Relaxed structures from a DFT study of the etch step *CoI + *I → CoI2(g) (the Co is an adatom, and takes I from the terrace) on Co(0001) with 4.8 I per nm² on its terrace

They can include metastable forms and reference structures, such as a clean host or a free molecule. Learned potentials proposed many of the starting structures, and made any amorphous part.

A slab (Co65I5, net moment 117.9 μB), relaxed in r2SCAN+rVV10 with the first 32 atoms held:
70
Lattice="9.8533 0 0 -4.9267 8.5332 0 0 0 22.5" pbc="T T F"
Co 0 1.422 6
Co 2.463 1.422 6
Co 4.927 1.422 6
Co 7.39 1.422 6
Co -1.232 3.555 6
Co 1.232 3.555 6
Co 3.695 3.555 6
Co 6.158 3.555 6
Co -2.463 5.689 6
Co 0 5.689 6
Co 2.463 5.689 6
Co 4.927 5.689 6
Co -3.695 7.822 6
Co -1.232 7.822 6
Co 1.232 7.822 6
Co 3.695 7.822 6
Co 1.232 0.711 8.001
Co 3.695 0.711 8.001
Co 6.158 0.711 8.001
Co 8.622 0.711 8.001
Co 0 2.844 8.001
Co 2.463 2.844 8.001
Co 4.927 2.844 8.001
Co 7.39 2.844 8.001
Co -1.232 4.978 8.001
Co 1.232 4.978 8.001
Co 3.695 4.978 8.001
Co 6.158 4.978 8.001
Co -2.463 7.111 8.001
Co 0 7.111 8.001
Co 2.463 7.111 8.001
Co 4.927 7.111 8.001
Co 1.224 3.537 10.015
Co -0.012 5.705 10.048
Co 0.004 1.419 10.083
Co 2.469 1.41 10.06
Co 4.921 1.432 10.059
Co 7.386 1.42 10.067
Co -1.234 3.556 10.062
Co 3.687 3.574 10.072
Co 6.156 3.558 10.064
Co -2.481 5.685 10.067
Co 2.467 5.697 10.055
Co 4.907 5.694 10.102
Co -3.698 7.817 10.079
Co -1.239 7.814 10.083
Co 1.221 7.823 10.069
Co 3.701 7.841 10.057
Co 2.447 2.833 11.948
Co 1.229 4.929 11.926
Co 1.263 0.724 12.02
Co 3.716 0.706 12.005
Co 6.15 0.713 11.989
Co 8.607 0.741 12.027
Co 0.017 2.858 12.003
Co 4.91 2.851 11.983
Co 7.396 2.854 11.995
Co -1.228 4.995 11.978
Co 6.146 4.967 12.019
Co -2.462 7.074 12.021
Co 2.5 7.126 11.986
Co 4.893 7.136 12.031
Co 3.647 4.991 12.119
Co 0.013 7.095 12.078
Co 1.372 6.138 13.837
I -1.205 2.333 14.227
I 4.939 4.123 14.23
I -3.67 7.823 14.234
I 5.116 0.055 14.325
I 1.557 5.097 16.061

A slab (Co65I5, net moment 118.2 μB), relaxed in r2SCAN+rVV10 with the first 32 atoms held:
70
Lattice="9.8533 0 0 -4.9267 8.5332 0 0 0 22.5" pbc="T T F"
Co 0 1.422 6
Co 2.463 1.422 6
Co 4.927 1.422 6
Co 7.39 1.422 6
Co -1.232 3.555 6
Co 1.232 3.555 6
Co 3.695 3.555 6
Co 6.158 3.555 6
Co -2.463 5.689 6
Co 0 5.689 6
Co 2.463 5.689 6
Co 4.927 5.689 6
Co -3.695 7.822 6
Co -1.232 7.822 6
Co 1.232 7.822 6
Co 3.695 7.822 6
Co 1.232 0.711 8.001
Co 3.695 0.711 8.001
Co 6.158 0.711 8.001
Co 8.622 0.711 8.001
Co 0 2.844 8.001
Co 2.463 2.844 8.001
Co 4.927 2.844 8.001
Co 7.39 2.844 8.001
Co -1.232 4.978 8.001
Co 1.232 4.978 8.001
Co 3.695 4.978 8.001
Co 6.158 4.978 8.001
Co -2.463 7.111 8.001
Co 0 7.111 8.001
Co 2.463 7.111 8.001
Co 4.927 7.111 8.001
Co 1.23 3.546 10.012
Co 3.69 3.547 10.036
Co -1.237 3.552 10.041
Co -0.012 5.708 10.017
Co 2.468 5.697 10.05
Co 3.706 7.845 10.043
Co 0.007 1.417 10.097
Co 2.456 1.406 10.1
Co 4.923 1.436 10.074
Co 7.383 1.423 10.076
Co 6.158 3.568 10.094
Co -2.485 5.685 10.073
Co 4.94 5.687 10.085
Co -3.704 7.841 10.093
Co -1.232 7.826 10.07
Co 1.216 7.837 10.058
Co -1.214 4.981 11.926
Co 1.201 4.953 11.93
Co 3.716 0.715 12.03
Co 6.154 0.704 12.019
Co 8.603 0.734 12.035
Co 7.393 2.85 12.017
Co 0.002 2.895 11.964
Co 2.464 2.864 11.965
Co 4.895 2.872 11.999
Co 3.68 4.962 11.984
Co -2.441 7.11 11.969
Co 0.031 7.071 12.024
Co 4.856 7.093 12.015
Co 2.488 7.156 11.956
Co 1.259 0.727 12.15
Co 6.168 5.044 12.185
Co 2.354 5.682 13.735
I -0.112 1.824 14.25
I -3.659 6.959 14.232
I 6.088 3.327 14.26
I -0.012 8.333 14.257
I 2.533 5.197 16.125

A slab (Co64I3, net moment 115.2 μB), relaxed in r2SCAN+rVV10 with the first 32 atoms held:
67
Lattice="9.8533 0 0 -4.9267 8.5332 0 0 0 22.5" pbc="T T F"
Co 0 1.422 6
Co 2.463 1.422 6
Co 4.927 1.422 6
Co 7.39 1.422 6
Co -1.232 3.555 6
Co 1.232 3.555 6
Co 3.695 3.555 6
Co 6.158 3.555 6
Co -2.463 5.689 6
Co 0 5.689 6
Co 2.463 5.689 6
Co 4.927 5.689 6
Co -3.695 7.822 6
Co -1.232 7.822 6
Co 1.232 7.822 6
Co 3.695 7.822 6
Co 1.232 0.711 8.001
Co 3.695 0.711 8.001
Co 6.158 0.711 8.001
Co 8.622 0.711 8.001
Co 0 2.844 8.001
Co 2.463 2.844 8.001
Co 4.927 2.844 8.001
Co 7.39 2.844 8.001
Co -1.232 4.978 8.001
Co 1.232 4.978 8.001
Co 3.695 4.978 8.001
Co 6.158 4.978 8.001
Co -2.463 7.111 8.001
Co 0 7.111 8.001
Co 2.463 7.111 8.001
Co 4.927 7.111 8.001
Co 1.222 3.557 10.049
Co 3.691 3.556 10.038
Co 2.459 5.696 10.046
Co 0.006 1.425 10.094
Co 2.458 1.409 10.076
Co 4.92 1.425 10.073
Co 7.386 1.426 10.075
Co -1.232 3.553 10.065
Co 6.16 3.562 10.054
Co -2.466 5.698 10.055
Co -0.001 5.699 10.059
Co 4.917 5.701 10.053
Co -3.702 7.826 10.087
Co -1.238 7.825 10.09
Co 1.225 7.831 10.063
Co 3.695 7.844 10.067
Co 3.71 0.728 12.035
Co 6.155 0.71 12.001
Co 8.61 0.742 12.027
Co 2.461 2.841 11.958
Co 0.028 2.861 12.023
Co 4.916 2.873 11.968
Co 7.367 2.868 12.007
Co -1.227 4.991 11.963
Co 1.238 4.977 11.962
Co 3.678 4.971 11.961
Co 6.14 4.979 11.96
Co -2.461 7.074 12.023
Co 0.005 7.098 12.024
Co 2.475 7.109 11.962
Co 4.875 7.093 12.016
Co 1.255 0.711 12.053
I -1.251 2.378 14.237
I -3.781 7.61 14.247
I 0.121 8.5 14.246

A slab (Co64I3, net moment 115.1 μB), relaxed in r2SCAN+rVV10 with the first 32 atoms held:
67
Lattice="9.8533 0 0 -4.9267 8.5332 0 0 0 22.5" pbc="T T F"
Co 0 1.422 6
Co 2.463 1.422 6
Co 4.927 1.422 6
Co 7.39 1.422 6
Co -1.232 3.555 6
Co 1.232 3.555 6
Co 3.695 3.555 6
Co 6.158 3.555 6
Co -2.463 5.689 6
Co 0 5.689 6
Co 2.463 5.689 6
Co 4.927 5.689 6
Co -3.695 7.822 6
Co -1.232 7.822 6
Co 1.232 7.822 6
Co 3.695 7.822 6
Co 1.232 0.711 8.001
Co 3.695 0.711 8.001
Co 6.158 0.711 8.001
Co 8.622 0.711 8.001
Co 0 2.844 8.001
Co 2.463 2.844 8.001
Co 4.927 2.844 8.001
Co 7.39 2.844 8.001
Co -1.232 4.978 8.001
Co 1.232 4.978 8.001
Co 3.695 4.978 8.001
Co 6.158 4.978 8.001
Co -2.463 7.111 8.001
Co 0 7.111 8.001
Co 2.463 7.111 8.001
Co 4.927 7.111 8.001
Co -0.004 5.692 10.031
Co -0.004 1.421 10.068
Co 2.463 1.427 10.077
Co 4.922 1.424 10.071
Co 7.381 1.428 10.077
Co -1.24 3.551 10.061
Co 1.23 3.551 10.062
Co 3.688 3.559 10.07
Co 6.155 3.56 10.07
Co -2.476 5.693 10.062
Co 2.466 5.693 10.062
Co 4.922 5.687 10.077
Co -3.703 7.827 10.068
Co -1.241 7.831 10.062
Co 1.232 7.832 10.061
Co 3.694 7.827 10.068
Co 1.205 0.7 12.016
Co 3.713 0.693 12.028
Co 6.133 0.694 12.027
Co 8.642 0.699 12.014
Co 4.922 2.848 11.963
Co -0.004 2.862 11.967
Co 2.453 2.875 12.028
Co 7.393 2.875 12.027
Co -1.225 4.987 11.959
Co 1.217 4.986 11.96
Co 3.663 4.972 12.028
Co 6.183 4.971 12.028
Co -2.454 7.106 11.968
Co -0.004 7.101 11.959
Co 2.447 7.106 11.967
Co 4.923 7.139 12.016
I 2.452 1.419 14.233
I 7.394 1.42 14.23
I 4.923 5.7 14.233

A slab (Co64I3, net moment 115.2 μB), relaxed in r2SCAN+rVV10 with the first 32 atoms held:
67
Lattice="9.8533 0 0 -4.9267 8.5332 0 0 0 22.5" pbc="T T F"
Co 0 1.422 6
Co 2.463 1.422 6
Co 4.927 1.422 6
Co 7.39 1.422 6
Co -1.232 3.555 6
Co 1.232 3.555 6
Co 3.695 3.555 6
Co 6.158 3.555 6
Co -2.463 5.689 6
Co 0 5.689 6
Co 2.463 5.689 6
Co 4.927 5.689 6
Co -3.695 7.822 6
Co -1.232 7.822 6
Co 1.232 7.822 6
Co 3.695 7.822 6
Co 1.232 0.711 8.001
Co 3.695 0.711 8.001
Co 6.158 0.711 8.001
Co 8.622 0.711 8.001
Co 0 2.844 8.001
Co 2.463 2.844 8.001
Co 4.927 2.844 8.001
Co 7.39 2.844 8.001
Co -1.232 4.978 8.001
Co 1.232 4.978 8.001
Co 3.695 4.978 8.001
Co 6.158 4.978 8.001
Co -2.463 7.111 8.001
Co 0 7.111 8.001
Co 2.463 7.111 8.001
Co 4.927 7.111 8.001
Co -2.478 5.685 10.048
Co -0.005 5.699 10.045
Co 2.469 5.685 10.048
Co -0.004 1.434 10.082
Co 2.46 1.417 10.063
Co 4.922 1.43 10.085
Co 7.383 1.417 10.062
Co -1.234 3.552 10.058
Co 1.224 3.552 10.059
Co 3.695 3.558 10.073
Co 6.148 3.558 10.073
Co 4.922 5.693 10.094
Co -3.708 7.829 10.068
Co -1.238 7.83 10.062
Co 1.228 7.829 10.061
Co 3.699 7.83 10.067
Co 1.253 0.702 12.02
Co 3.66 0.689 12.026
Co 6.187 0.688 12.023
Co 8.595 0.703 12.019
Co -0.004 2.888 12.028
Co 2.456 2.853 11.96
Co 4.923 2.851 12.031
Co 7.389 2.853 11.958
Co -1.236 4.986 11.957
Co 1.229 4.986 11.958
Co 3.655 4.968 12.033
Co 6.191 4.968 12.031
Co -2.459 7.107 11.955
Co -0.004 7.094 11.972
Co 2.454 7.107 11.954
Co 4.923 7.131 12.023
I 4.928 1.34 14.238
I -0.006 1.468 14.224
I 4.925 5.67 14.232

A slab (Co65I5, net moment 118.1 μB), relaxed in r2SCAN+rVV10 with the first 32 atoms held:
70
Lattice="9.8533 0 0 -4.9267 8.5332 0 0 0 22.5" pbc="T T F"
Co 0 1.422 6
Co 2.463 1.422 6
Co 4.927 1.422 6
Co 7.39 1.422 6
Co -1.232 3.555 6
Co 1.232 3.555 6
Co 3.695 3.555 6
Co 6.158 3.555 6
Co -2.463 5.689 6
Co 0 5.689 6
Co 2.463 5.689 6
Co 4.927 5.689 6
Co -3.695 7.822 6
Co -1.232 7.822 6
Co 1.232 7.822 6
Co 3.695 7.822 6
Co 1.232 0.711 8.001
Co 3.695 0.711 8.001
Co 6.158 0.711 8.001
Co 8.622 0.711 8.001
Co 0 2.844 8.001
Co 2.463 2.844 8.001
Co 4.927 2.844 8.001
Co 7.39 2.844 8.001
Co -1.232 4.978 8.001
Co 1.232 4.978 8.001
Co 3.695 4.978 8.001
Co 6.158 4.978 8.001
Co -2.463 7.111 8.001
Co 0 7.111 8.001
Co 2.463 7.111 8.001
Co 4.927 7.111 8.001
Co 2.461 1.377 10.009
Co 1.206 3.561 10.041
Co 3.716 3.576 10.032
Co -2.482 5.687 10.046
Co -0.02 5.709 10.029
Co 0.014 1.448 10.095
Co 4.917 1.431 10.081
Co 7.379 1.428 10.06
Co -1.222 3.537 10.093
Co 6.162 3.552 10.085
Co 2.474 5.687 10.082
Co 4.908 5.685 10.099
Co -3.716 7.818 10.076
Co -1.241 7.819 10.071
Co 1.232 7.824 10.069
Co 3.684 7.832 10.061
Co 2.49 2.784 11.851
Co -1.235 4.983 11.947
Co 1.169 5.016 11.939
Co 1.254 0.728 12.028
Co 3.712 0.724 12.024
Co 6.172 0.702 12.002
Co 8.62 0.735 11.954
Co 7.391 2.836 12.028
Co 6.152 4.995 12.002
Co -2.463 7.082 11.996
Co -0.017 7.115 12.003
Co 2.481 7.115 12.02
Co 4.895 7.116 12.021
Co 4.886 2.863 12.052
Co 3.63 4.958 12.124
Co 0.015 2.846 12.18
Co 1.89 3.779 13.768
I 6.14 3.657 14.243
I -3.648 7.813 14.223
I 0.078 8.497 14.226
I 2.942 5.984 14.521
I -0.11 2.865 14.93

A slab (Co65I5, net moment 117.6 μB), relaxed in r2SCAN+rVV10 with the first 32 atoms held:
70
Lattice="9.8533 0 0 -4.9267 8.5332 0 0 0 22.5" pbc="T T F"
Co 0 1.422 6
Co 2.463 1.422 6
Co 4.927 1.422 6
Co 7.39 1.422 6
Co -1.232 3.555 6
Co 1.232 3.555 6
Co 3.695 3.555 6
Co 6.158 3.555 6
Co -2.463 5.689 6
Co 0 5.689 6
Co 2.463 5.689 6
Co 4.927 5.689 6
Co -3.695 7.822 6
Co -1.232 7.822 6
Co 1.232 7.822 6
Co 3.695 7.822 6
Co 1.232 0.711 8.001
Co 3.695 0.711 8.001
Co 6.158 0.711 8.001
Co 8.622 0.711 8.001
Co 0 2.844 8.001
Co 2.463 2.844 8.001
Co 4.927 2.844 8.001
Co 7.39 2.844 8.001
Co -1.232 4.978 8.001
Co 1.232 4.978 8.001
Co 3.695 4.978 8.001
Co 6.158 4.978 8.001
Co -2.463 7.111 8.001
Co 0 7.111 8.001
Co 2.463 7.111 8.001
Co 4.927 7.111 8.001
Co 3.7 3.554 10.048
Co 2.471 5.702 10.041
Co 0.001 1.417 10.064
Co 2.453 1.409 10.051
Co 4.923 1.424 10.079
Co 7.39 1.429 10.078
Co -1.235 3.557 10.073
Co 1.237 3.561 10.071
Co 6.153 3.551 10.078
Co -2.462 5.685 10.07
Co -0.015 5.691 10.055
Co 4.933 5.692 10.052
Co -3.697 7.827 10.071
Co -1.226 7.826 10.055
Co 1.233 7.833 10.078
Co 3.69 7.825 10.063
Co 3.693 4.965 11.95
Co 1.227 0.728 12.045
Co 3.664 0.689 12.003
Co 6.175 0.738 12.038
Co 8.613 0.712 12.012
Co -0.01 2.828 11.986
Co 2.474 2.832 11.999
Co 4.899 2.862 12.019
Co 7.4 2.859 12.028
Co -1.226 4.97 12.029
Co 1.246 5.006 11.991
Co 6.145 4.98 12.007
Co -2.448 7.117 11.954
Co -0.001 7.109 11.999
Co 2.455 7.116 12.006
Co 4.918 7.09 11.988
Co 1.254 3.622 13.838
I 4.778 1.433 14.221
I 4.909 8.39 14.202
I -2.492 4.434 14.254
I 1.279 6.375 14.274
I 1.412 2.887 16.201

A slab (Co65I5, net moment 117.9 μB), relaxed in r2SCAN+rVV10 with the first 32 atoms held:
70
Lattice="9.8533 0 0 -4.9267 8.5332 0 0 0 22.5" pbc="T T F"
Co 0 1.422 6
Co 2.463 1.422 6
Co 4.927 1.422 6
Co 7.39 1.422 6
Co -1.232 3.555 6
Co 1.232 3.555 6
Co 3.695 3.555 6
Co 6.158 3.555 6
Co -2.463 5.689 6
Co 0 5.689 6
Co 2.463 5.689 6
Co 4.927 5.689 6
Co -3.695 7.822 6
Co -1.232 7.822 6
Co 1.232 7.822 6
Co 3.695 7.822 6
Co 1.232 0.711 8.001
Co 3.695 0.711 8.001
Co 6.158 0.711 8.001
Co 8.622 0.711 8.001
Co 0 2.844 8.001
Co 2.463 2.844 8.001
Co 4.927 2.844 8.001
Co 7.39 2.844 8.001
Co -1.232 4.978 8.001
Co 1.232 4.978 8.001
Co 3.695 4.978 8.001
Co 6.158 4.978 8.001
Co -2.463 7.111 8.001
Co 0 7.111 8.001
Co 2.463 7.111 8.001
Co 4.927 7.111 8.001
Co 4.913 1.428 10.041
Co 3.682 7.828 10.042
Co 0 1.425 10.076
Co 2.447 1.425 10.072
Co 7.385 1.435 10.055
Co -1.232 3.565 10.075
Co 1.216 3.57 10.07
Co 3.687 3.556 10.064
Co 6.174 3.565 10.06
Co -2.471 5.693 10.068
Co 0.003 5.692 10.088
Co 2.465 5.688 10.085
Co 4.922 5.686 10.068
Co -3.7 7.835 10.063
Co -1.233 7.814 10.058
Co 1.225 7.822 10.064
Co 4.921 7.112 11.946
Co 3.673 0.701 11.992
Co 6.14 0.708 11.961
Co 8.574 0.698 11.98
Co 2.437 2.846 12
Co 4.929 2.839 11.986
Co 7.403 2.843 12.009
Co -0.009 2.868 12.024
Co -1.223 4.997 12.02
Co 3.706 4.966 12.036
Co 6.144 4.991 12.014
Co -2.493 7.116 11.999
Co -0.014 7.133 12.014
Co 2.451 7.141 12.01
Co 1.238 0.705 12.06
Co 1.232 4.96 12.05
Co 3.75 2.136 13.844
I -0.158 1.355 14.201
I -1.299 6.51 14.22
I 6.14 3.486 14.274
I 2.592 5.793 14.255
I 3.188 1.63 16.204
